Relaxed crystal structures

PtCu3H (Pm-3m), relaxed in r2SCAN:
{"group": "Pm-3m", "cell": {"a": 3.738}, "sites": [["Pt", "1a", 0, 0, 0], ["Cu", "3c", 0, 0.5, 0.5], ["H", "1b", 0.5, 0.5, 0.5]]}

CuPt3O4 (Pmmm), relaxed in r2SCAN:
{"group": "Pmmm", "cell": {"a": 3.101, "b": 3.031, "c": 10.572}, "sites": [["Pt", "1f", 0.5, 0.5, 0], ["Pt", "2q", 0, 0, 0.2547], ["Cu", "1h", 0.5, 0.5, 0.5], ["O", "2s", 0.5, 0, 0.1282], ["O", "2s", 0.5, 0, 0.3787]]}

PtCuBe2 (Fm-3m), relaxed in PBE:
{"group": "Fm-3m", "cell": {"a": 5.566}, "sites": [["Pt", "4a", 0, 0, 0], ["Cu", "4b", 0.5, 0.5, 0.5], ["Be", "8c", 0.25, 0.25, 0.25]]}

PtCuBe4 (F222), relaxed in r2SCAN:
{"group": "F222", "cell": {"a": 7.024, "b": 4.296, "c": 7.855}, "sites": [["Pt", "4a", 0, 0, 0], ["Cu", "4c", 0.25, 0.25, 0.25], ["Be", "8e", 0.3389, 0, 0], ["Be", "8j", 0.586, 0.25, 0.25]]}

PtCu2Be3 (R3m), relaxed in r2SCAN:
{"group": "R3m", "cell": {"a": 4.439, "c": 10.715}, "sites": [["Pt", "3a", 0, 0, 0], ["Cu", "3a", 0, 0, 0.2457], ["Cu", "3a", 0, 0, 0.6155], ["Be", "9b", 0.5004, 0.4996, 0.1177]]}

PtCu2Be3 (R-3m), relaxed in r2SCAN:
{"group": "R-3m", "cell": {"a": 4.51, "c": 11.022}, "sites": [["Pt", "3a", 0, 0, 0], ["Cu", "6c", 0, 0, 0.3816], ["Be", "9d", 0.5, 0, 0.5]]}

PtCuBe5 (P-6m2), relaxed in r2SCAN:
{"group": "P-6m2", "cell": {"a": 4.282, "c": 4.211}, "sites": [["Pt", "1d", "1/3", "2/3", 0.5], ["Cu", "1f", "2/3", "1/3", 0.5], ["Be", "3j", 0.4981, 0.5019, 0], ["Be", "2g", 0, 0, 0.2501]]}

PtCuBe4 (R3m), relaxed in r2SCAN:
{"group": "R3m", "cell": {"a": 4.366, "c": 10.6}, "sites": [["Pt", "3a", 0, 0, 0], ["Be", "3a", 0, 0, 0.2408], ["Cu", "3a", 0, 0, 0.6122], ["Be", "9b", 0.5006, 0.4994, 0.1151]]}
